Relaxed surfaces of Mg2NiIr5B2 (P4/mbm)

Miller indices refer to the conventional cell with roughly a = 9.3 Å, c = 2.9 Å. A slab's termination, or an adsorbate's site, needn't be the most stable one. Unless it was free, the lattice is the bulk crystal's, which may come from another functional.

A (110) slab with H2O added as an adsorbate (24 B, 2 H, 60 Ir, 24 Mg, 12 Ni and 1 O atoms, net moment 1 μB), relaxed in r2SCAN with the first 63 atoms held:
123
Lattice="8.7126 0 0 0 13.189 0 0 0 27.5083" pbc="T T F"
Ni 0 0.06 5.98
Ni 2.904 0.06 5.98
Ni 5.808 0.06 5.98
Ir 1.452 1.913 6.945
Ir 4.356 1.913 6.945
Ir 7.261 1.913 6.945
B 0 3.408 6.867
B 2.904 3.408 6.867
B 5.808 3.408 6.867
Mg 0 9.869 6.962
Mg 2.904 9.869 6.962
Mg 5.808 9.869 6.962
Ir 1.452 4.836 7.106
Ir 4.356 4.836 7.106
Ir 7.261 4.836 7.106
Ir 1.452 7.367 7.794
Ir 4.356 7.367 7.794
Ir 7.261 7.367 7.794
Ir 1.452 12.274 7.757
Ir 4.356 12.274 7.757
Ir 7.261 12.274 7.757
B 0 8.166 9.085
B 2.904 8.166 9.085
B 5.808 8.166 9.085
Ir 1.452 9.876 9.191
Ir 4.356 9.876 9.191
Ir 7.261 9.876 9.191
B 0 11.555 9.181
B 2.904 11.555 9.181
B 5.808 11.555 9.181
Mg 0 0.982 9.27
Mg 2.904 0.982 9.27
Mg 5.808 0.982 9.27
Ir 1.452 3.306 9.266
Ir 4.356 3.306 9.266
Ir 7.261 3.306 9.266
Mg 0 5.614 9.43
Mg 2.904 5.614 9.43
Mg 5.808 5.614 9.43
Ir 1.452 12.224 10.634
Ir 4.356 12.224 10.634
Ir 7.261 12.224 10.634
Ir 1.452 7.606 10.661
Ir 4.356 7.606 10.661
Ir 7.261 7.606 10.661
B 0 3.255 10.807
B 2.904 3.255 10.807
B 5.808 3.255 10.807
Mg 0 9.884 11.51
Mg 2.904 9.884 11.51
Mg 5.808 9.884 11.51
Ir 1.452 1.853 11.619
Ir 4.356 1.853 11.619
Ir 7.261 1.853 11.619
Ir 1.452 4.673 11.65
Ir 4.356 4.673 11.65
Ir 7.261 4.673 11.65
Ni 0 6.575 12.481
Ni 2.904 6.575 12.481
Ni 5.808 6.575 12.481
Ni 0 13.169 12.528
Ni 2.904 13.169 12.528
Ni 5.808 13.169 12.528
Ir 1.452 11.268 13.343
Ir 4.357 11.266 13.349
Ir 7.26 11.266 13.349
Ir 1.452 8.458 13.371
Ir 4.358 8.452 13.379
Ir 7.258 8.452 13.378
Mg 2.907 3.298 13.514
Mg 5.809 3.3 13.519
Mg 8.711 3.299 13.514
B 5.808 9.847 14.188
B 0 9.853 14.186
B 2.905 9.853 14.186
Ir 1.451 1.043 14.34
Ir 4.359 1.039 14.338
Ir 7.258 1.04 14.339
Ir 1.452 5.599 14.358
Ir 4.367 5.614 14.378
Ir 7.249 5.612 14.376
Mg 5.809 12.215 15.542
Mg 2.911 12.213 15.551
Mg 8.705 12.213 15.551
Mg 2.906 7.584 15.678
Mg 5.809 7.568 15.735
Mg 8.711 7.583 15.672
Ir 1.452 9.903 15.735
Ir 4.359 9.9 15.74
Ir 7.259 9.9 15.74
B 2.907 4.954 15.824
B 8.708 4.951 15.824
B 2.917 1.564 15.909
B 5.808 1.59 15.923
B 8.698 1.566 15.915
Ir 1.452 3.291 15.873
Ir 4.353 3.291 15.862
Ir 7.266 3.291 15.866
B 5.808 4.99 15.894
Ir 1.454 0.71 17.166
Ir 4.375 0.748 17.205
Ir 7.238 0.748 17.207
Ir 1.45 5.785 17.184
Ir 4.3 5.726 17.257
Ir 7.315 5.733 17.251
Ir 1.452 11.423 17.905
Ir 4.365 11.421 17.889
Ir 7.248 11.42 17.889
Ir 1.449 8.541 18.043
Ir 7.27 8.498 18.05
Mg 0 2.944 18.098
Mg 2.911 2.961 18.087
Mg 5.81 3.485 18.074
Ir 4.345 8.496 18.05
B 5.807 9.987 18.148
B 2.913 10.02 18.188
B 8.702 10.021 18.192
Ni 0.125 6.701 19.037
Ni 2.774 6.703 19.037
Ni 5.808 6.657 19.019
H 1.452 4.609 19.465
O 1.453 3.588 19.584
H 1.454 3.372 20.528

A (110) slab with H2O added as an adsorbate (24 B, 2 H, 60 Ir, 24 Mg, 12 Ni and 1 O atoms, net moment 0.5 μB), relaxed in r2SCAN with the first 63 atoms held:
123
Lattice="8.7126 0 0 0 13.189 0 0 0 27.5083" pbc="T T F"
Ni 0 0.06 5.98
Ni 2.904 0.06 5.98
Ni 5.808 0.06 5.98
Ir 1.452 1.913 6.945
Ir 4.356 1.913 6.945
Ir 7.261 1.913 6.945
B 0 3.408 6.867
B 2.904 3.408 6.867
B 5.808 3.408 6.867
Mg 0 9.869 6.962
Mg 2.904 9.869 6.962
Mg 5.808 9.869 6.962
Ir 1.452 4.836 7.106
Ir 4.356 4.836 7.106
Ir 7.261 4.836 7.106
Ir 1.452 7.367 7.794
Ir 4.356 7.367 7.794
Ir 7.261 7.367 7.794
Ir 1.452 12.274 7.757
Ir 4.356 12.274 7.757
Ir 7.261 12.274 7.757
B 0 8.166 9.085
B 2.904 8.166 9.085
B 5.808 8.166 9.085
Ir 1.452 9.876 9.191
Ir 4.356 9.876 9.191
Ir 7.261 9.876 9.191
B 0 11.555 9.181
B 2.904 11.555 9.181
B 5.808 11.555 9.181
Mg 0 0.982 9.27
Mg 2.904 0.982 9.27
Mg 5.808 0.982 9.27
Ir 1.452 3.306 9.266
Ir 4.356 3.306 9.266
Ir 7.261 3.306 9.266
Mg 0 5.614 9.43
Mg 2.904 5.614 9.43
Mg 5.808 5.614 9.43
Ir 1.452 12.224 10.634
Ir 4.356 12.224 10.634
Ir 7.261 12.224 10.634
Ir 1.452 7.606 10.661
Ir 4.356 7.606 10.661
Ir 7.261 7.606 10.661
B 0 3.255 10.807
B 2.904 3.255 10.807
B 5.808 3.255 10.807
Mg 0 9.884 11.51
Mg 2.904 9.884 11.51
Mg 5.808 9.884 11.51
Ir 1.452 1.853 11.619
Ir 4.356 1.853 11.619
Ir 7.261 1.853 11.619
Ir 1.452 4.673 11.65
Ir 4.356 4.673 11.65
Ir 7.261 4.673 11.65
Ni 0 6.575 12.481
Ni 2.904 6.575 12.481
Ni 5.808 6.575 12.481
Ni 0 13.169 12.528
Ni 2.904 13.169 12.528
Ni 5.808 13.169 12.528
Ir 4.358 11.272 13.348
Ir 7.261 11.264 13.346
Ir 1.454 8.454 13.367
Ir 4.354 8.461 13.363
Ir 7.262 8.462 13.36
Ir 1.451 11.266 13.351
Mg 0.001 3.283 13.52
Mg 2.9 3.285 13.539
Mg 5.81 3.284 13.519
B 0.004 9.851 14.18
B 2.905 9.855 14.189
B 5.805 9.86 14.184
Ir 1.454 1.04 14.341
Ir 4.354 1.032 14.349
Ir 7.26 1.038 14.34
Ir 1.446 5.588 14.378
Ir 4.35 5.577 14.358
Ir 7.272 5.573 14.356
Mg 8.71 12.199 15.548
Mg 5.794 7.577 15.618
Mg 2.901 12.205 15.554
Mg 5.818 12.203 15.578
Mg 0.009 7.56 15.668
Mg 2.909 7.57 15.66
Ir 1.446 9.888 15.739
Ir 4.359 9.898 15.738
Ir 7.266 9.88 15.732
B 2.897 4.942 15.829
B 5.818 4.938 15.824
B 0.026 1.582 15.921
B 2.9 1.58 15.929
B 5.789 1.562 15.913
Ir 1.411 3.279 15.91
Ir 4.385 3.284 15.894
Ir 7.263 3.273 15.9
B 8.707 4.98 15.895
Ir 7.28 0.693 17.133
Ir 1.464 0.7 17.176
Ir 4.337 0.733 17.214
Ir 4.366 5.758 17.202
Ir 7.202 5.836 17.171
Ir 1.501 5.743 17.256
Ir 1.458 11.383 17.896
Ir 4.341 11.415 17.906
Ir 1.49 8.453 18.027
Ir 4.34 8.495 18.029
Ir 7.23 8.485 18.011
Ir 7.269 11.327 17.985
Mg 2.901 3.235 18.054
B 0.028 9.929 18.137
Mg 5.896 2.848 18.214
B 2.904 9.993 18.22
B 5.774 9.979 18.206
Mg 8.608 3.754 18.268
H 7.302 13.018 18.634
Ni 8.688 6.72 19.011
Ni 3.036 6.65 19.066
Ni 5.707 6.691 19.054
O 7.281 3.145 19.556
H 7.441 2.473 20.221

A (110) slab with NH3 added as an adsorbate (24 B, 3 H, 60 Ir, 24 Mg, 1 N and 12 Ni atoms, net moment 0.8 μB), relaxed in r2SCAN with the first 63 atoms held:
124
Lattice="8.7126 0 0 0 13.189 0 0 0 27.5083" pbc="T T F"
Ni 0 0.06 5.98
Ni 2.904 0.06 5.98
Ni 5.808 0.06 5.98
Ir 1.452 1.913 6.945
Ir 4.356 1.913 6.945
Ir 7.261 1.913 6.945
B 0 3.408 6.867
B 2.904 3.408 6.867
B 5.808 3.408 6.867
Mg 0 9.869 6.962
Mg 2.904 9.869 6.962
Mg 5.808 9.869 6.962
Ir 1.452 4.836 7.106
Ir 4.356 4.836 7.106
Ir 7.261 4.836 7.106
Ir 1.452 7.367 7.794
Ir 4.356 7.367 7.794
Ir 7.261 7.367 7.794
Ir 1.452 12.274 7.757
Ir 4.356 12.274 7.757
Ir 7.261 12.274 7.757
B 0 8.166 9.085
B 2.904 8.166 9.085
B 5.808 8.166 9.085
Ir 1.452 9.876 9.191
Ir 4.356 9.876 9.191
Ir 7.261 9.876 9.191
B 0 11.555 9.181
B 2.904 11.555 9.181
B 5.808 11.555 9.181
Mg 0 0.982 9.27
Mg 2.904 0.982 9.27
Mg 5.808 0.982 9.27
Ir 1.452 3.306 9.266
Ir 4.356 3.306 9.266
Ir 7.261 3.306 9.266
Mg 0 5.614 9.43
Mg 2.904 5.614 9.43
Mg 5.808 5.614 9.43
Ir 1.452 12.224 10.634
Ir 4.356 12.224 10.634
Ir 7.261 12.224 10.634
Ir 1.452 7.606 10.661
Ir 4.356 7.606 10.661
Ir 7.261 7.606 10.661
B 0 3.255 10.807
B 2.904 3.255 10.807
B 5.808 3.255 10.807
Mg 0 9.884 11.51
Mg 2.904 9.884 11.51
Mg 5.808 9.884 11.51
Ir 1.452 1.853 11.619
Ir 4.356 1.853 11.619
Ir 7.261 1.853 11.619
Ir 1.452 4.673 11.65
Ir 4.356 4.673 11.65
Ir 7.261 4.673 11.65
Ni 0 6.575 12.481
Ni 2.904 6.575 12.481
Ni 5.808 6.575 12.481
Ni 0 13.169 12.528
Ni 2.904 13.169 12.528
Ni 5.808 13.169 12.528
Ir 4.356 11.269 13.35
Ir 1.452 8.451 13.377
Ir 4.356 8.455 13.378
Ir 7.26 8.451 13.377
Ir 1.452 11.265 13.352
Ir 7.261 11.265 13.352
Mg 0 3.293 13.509
Mg 2.896 3.292 13.507
Mg 5.816 3.292 13.507
B 0 9.846 14.183
B 2.906 9.852 14.189
B 5.806 9.852 14.189
Ir 1.447 1.037 14.342
Ir 4.356 1.022 14.337
Ir 7.266 1.036 14.342
Ir 1.441 5.607 14.379
Ir 4.356 5.612 14.362
Ir 7.272 5.607 14.379
Mg 0 12.213 15.55
Mg 2.905 12.211 15.566
Mg 5.808 12.211 15.566
Mg 0 7.564 15.717
Mg 2.909 7.574 15.688
Mg 5.803 7.574 15.688
Ir 1.447 9.892 15.739
Ir 4.356 9.899 15.742
Ir 7.266 9.893 15.739
Ir 4.356 3.287 15.811
B 2.894 4.945 15.811
B 5.819 4.945 15.811
B 2.905 1.569 15.913
B 5.808 1.568 15.913
Ir 1.429 3.276 15.869
Ir 7.283 3.276 15.869
B 0 4.985 15.893
B 0 1.572 15.966
Ir 1.469 0.711 17.181
Ir 7.244 0.712 17.182
Ir 4.356 0.782 17.218
Ir 4.356 5.692 17.228
Ir 1.507 5.725 17.256
Ir 7.205 5.725 17.256
Ir 1.448 11.398 17.898
Ir 4.356 11.438 17.9
Ir 7.264 11.398 17.897
Mg 2.925 3.193 18.018
Mg 5.788 3.191 18.018
Ir 1.484 8.477 18.041
Ir 7.228 8.477 18.041
Ir 4.356 8.521 18.051
B 0 9.954 18.098
Mg 8.712 3.608 18.176
B 2.911 10.019 18.201
B 5.802 10.019 18.201
Ni 0 6.704 19.016
Ni 3.024 6.677 19.051
Ni 5.688 6.677 19.051
H 0.056 1.564 19.767
N 0.009 2.542 20.066
H 7.889 2.631 20.643
H 0.802 2.703 20.682

A (110) slab with NH3 added as an adsorbate (24 B, 3 H, 60 Ir, 24 Mg, 1 N and 12 Ni atoms, net moment 0.9 μB), relaxed in r2SCAN with the first 63 atoms held:
124
Lattice="8.7126 0 0 0 13.189 0 0 0 27.5083" pbc="T T F"
Ni 0 0.06 5.98
Ni 2.904 0.06 5.98
Ni 5.808 0.06 5.98
Ir 1.452 1.913 6.945
Ir 4.356 1.913 6.945
Ir 7.261 1.913 6.945
B 0 3.408 6.867
B 2.904 3.408 6.867
B 5.808 3.408 6.867
Mg 0 9.869 6.962
Mg 2.904 9.869 6.962
Mg 5.808 9.869 6.962
Ir 1.452 4.836 7.106
Ir 4.356 4.836 7.106
Ir 7.261 4.836 7.106
Ir 1.452 7.367 7.794
Ir 4.356 7.367 7.794
Ir 7.261 7.367 7.794
Ir 1.452 12.274 7.757
Ir 4.356 12.274 7.757
Ir 7.261 12.274 7.757
B 0 8.166 9.085
B 2.904 8.166 9.085
B 5.808 8.166 9.085
Ir 1.452 9.876 9.191
Ir 4.356 9.876 9.191
Ir 7.261 9.876 9.191
B 0 11.555 9.181
B 2.904 11.555 9.181
B 5.808 11.555 9.181
Mg 0 0.982 9.27
Mg 2.904 0.982 9.27
Mg 5.808 0.982 9.27
Ir 1.452 3.306 9.266
Ir 4.356 3.306 9.266
Ir 7.261 3.306 9.266
Mg 0 5.614 9.43
Mg 2.904 5.614 9.43
Mg 5.808 5.614 9.43
Ir 1.452 12.224 10.634
Ir 4.356 12.224 10.634
Ir 7.261 12.224 10.634
Ir 1.452 7.606 10.661
Ir 4.356 7.606 10.661
Ir 7.261 7.606 10.661
B 0 3.255 10.807
B 2.904 3.255 10.807
B 5.808 3.255 10.807
Mg 0 9.884 11.51
Mg 2.904 9.884 11.51
Mg 5.808 9.884 11.51
Ir 1.452 1.853 11.619
Ir 4.356 1.853 11.619
Ir 7.261 1.853 11.619
Ir 1.452 4.673 11.65
Ir 4.356 4.673 11.65
Ir 7.261 4.673 11.65
Ni 0 6.575 12.481
Ni 2.904 6.575 12.481
Ni 5.808 6.575 12.481
Ni 0 13.169 12.528
Ni 2.904 13.169 12.528
Ni 5.808 13.169 12.528
Ir 1.452 8.456 13.393
Ir 4.359 8.453 13.374
Ir 7.258 8.453 13.374
Ir 1.452 11.274 13.375
Ir 4.359 11.274 13.365
Ir 7.258 11.274 13.365
Mg 2.906 3.277 13.498
Mg 5.808 3.273 13.498
Mg 8.711 3.277 13.498
B 5.809 9.85 14.18
B 2.909 9.853 14.17
B 8.708 9.854 14.169
Ir 1.452 1.001 14.351
Ir 4.357 0.993 14.355
Ir 7.26 0.993 14.355
Ir 1.452 5.606 14.365
Ir 4.359 5.609 14.365
Ir 7.258 5.609 14.365
Mg 0.015 12.205 15.629
Mg 2.889 12.205 15.629
Mg 5.808 12.185 15.627
Mg 0.004 7.553 15.707
Mg 2.9 7.553 15.708
Mg 5.808 7.572 15.747
Ir 4.336 9.882 15.738
Ir 7.282 9.881 15.738
Ir 1.452 3.277 15.805
Ir 4.358 3.271 15.811
Ir 7.258 3.271 15.812
B 2.905 4.951 15.832
B 5.808 4.951 15.827
B 8.712 4.95 15.832
Ir 1.452 9.908 15.781
B 2.913 1.569 15.927
B 5.808 1.558 15.934
B 8.703 1.569 15.927
Ir 1.452 0.829 17.223
Ir 4.359 0.772 17.231
Ir 7.257 0.771 17.231
Ir 4.363 5.669 17.246
Ir 7.253 5.669 17.246
Ir 1.451 5.671 17.254
B 0.032 9.981 17.659
B 2.871 9.982 17.656
Ir 4.366 11.413 17.911
Ir 7.249 11.413 17.91
Mg 5.808 3.241 18.048
Mg 0 3.281 18.035
Mg 2.905 3.289 18.035
Ir 1.452 8.396 18.016
Ir 4.356 8.494 18.047
Ir 7.259 8.495 18.049
Ir 1.45 11.45 18.022
B 5.807 9.996 18.296
Ni 2.931 6.652 19.042
Ni 5.808 6.657 19.036
Ni 8.686 6.652 19.042
N 1.436 12.208 20.053
H 0.617 12.788 20.197
H 2.267 12.762 20.23
H 1.412 11.43 20.703

A (110) slab (24 B, 60 Ir, 24 Mg and 12 Ni atoms, net moment 0.9 μB), relaxed in r2SCAN with the first 63 atoms held:
120
Lattice="8.7126 0 0 0 13.189 0 0 0 27.5083" pbc="T T F"
Ni 0 0.06 5.98
Ni 2.904 0.06 5.98
Ni 5.808 0.06 5.98
Ir 1.452 1.913 6.945
Ir 4.356 1.913 6.945
Ir 7.261 1.913 6.945
B 0 3.408 6.867
B 2.904 3.408 6.867
B 5.808 3.408 6.867
Mg 0 9.869 6.962
Mg 2.904 9.869 6.962
Mg 5.808 9.869 6.962
Ir 1.452 4.836 7.106
Ir 4.356 4.836 7.106
Ir 7.261 4.836 7.106
Ir 1.452 7.367 7.794
Ir 4.356 7.367 7.794
Ir 7.261 7.367 7.794
Ir 1.452 12.274 7.757
Ir 4.356 12.274 7.757
Ir 7.261 12.274 7.757
B 0 8.166 9.085
B 2.904 8.166 9.085
B 5.808 8.166 9.085
Ir 1.452 9.876 9.191
Ir 4.356 9.876 9.191
Ir 7.261 9.876 9.191
B 0 11.555 9.181
B 2.904 11.555 9.181
B 5.808 11.555 9.181
Mg 0 0.982 9.27
Mg 2.904 0.982 9.27
Mg 5.808 0.982 9.27
Ir 1.452 3.306 9.266
Ir 4.356 3.306 9.266
Ir 7.261 3.306 9.266
Mg 0 5.614 9.43
Mg 2.904 5.614 9.43
Mg 5.808 5.614 9.43
Ir 1.452 12.224 10.634
Ir 4.356 12.224 10.634
Ir 7.261 12.224 10.634
Ir 1.452 7.606 10.661
Ir 4.356 7.606 10.661
Ir 7.261 7.606 10.661
B 0 3.255 10.807
B 2.904 3.255 10.807
B 5.808 3.255 10.807
Mg 0 9.884 11.51
Mg 2.904 9.884 11.51
Mg 5.808 9.884 11.51
Ir 1.452 1.853 11.619
Ir 4.356 1.853 11.619
Ir 7.261 1.853 11.619
Ir 1.452 4.673 11.65
Ir 4.356 4.673 11.65
Ir 7.261 4.673 11.65
Ni 0 6.575 12.481
Ni 2.904 6.575 12.481
Ni 5.808 6.575 12.481
Ni 0 13.169 12.528
Ni 2.904 13.169 12.528
Ni 5.808 13.169 12.528
Ir 1.452 8.45 13.384
Ir 4.356 8.453 13.382
Ir 7.26 8.45 13.384
Ir 1.452 11.267 13.356
Ir 4.356 11.269 13.351
Ir 7.26 11.267 13.356
Mg 0 3.289 13.5
Mg 2.902 3.29 13.5
Mg 5.81 3.29 13.5
B 0 9.845 14.185
B 2.905 9.85 14.189
B 5.808 9.85 14.189
Ir 1.453 1.02 14.341
Ir 4.356 1.019 14.345
Ir 7.26 1.02 14.342
Ir 1.441 5.617 14.376
Ir 4.356 5.613 14.367
Ir 7.272 5.617 14.376
Mg 0 12.218 15.563
Mg 2.904 12.215 15.574
Mg 5.809 12.215 15.575
Mg 0 7.563 15.73
Mg 2.904 7.569 15.709
Mg 5.809 7.569 15.709
Ir 1.448 9.896 15.742
Ir 4.356 9.897 15.741
Ir 7.264 9.896 15.742
Ir 1.448 3.28 15.822
Ir 4.356 3.283 15.817
Ir 7.264 3.28 15.822
B 2.896 4.95 15.813
B 5.816 4.95 15.813
B 0 1.574 15.928
B 2.899 1.571 15.929
B 5.814 1.57 15.929
B 0 4.976 15.885
Ir 1.448 0.762 17.212
Ir 4.356 0.769 17.213
Ir 7.265 0.763 17.213
Ir 4.356 5.685 17.237
Ir 1.492 5.686 17.264
Ir 7.22 5.686 17.264
Ir 1.448 11.42 17.893
Ir 4.356 11.436 17.902
Ir 7.265 11.421 17.892
Mg 2.903 3.223 18.041
Mg 5.809 3.221 18.041
Ir 1.473 8.484 18.047
Ir 7.24 8.484 18.047
Mg 8.712 3.335 18.051
Ir 4.356 8.523 18.05
B 0 9.977 18.112
B 2.903 10.02 18.187
B 5.809 10.02 18.186
Ni 0 6.677 19.019
Ni 3.015 6.681 19.044
Ni 5.698 6.681 19.044
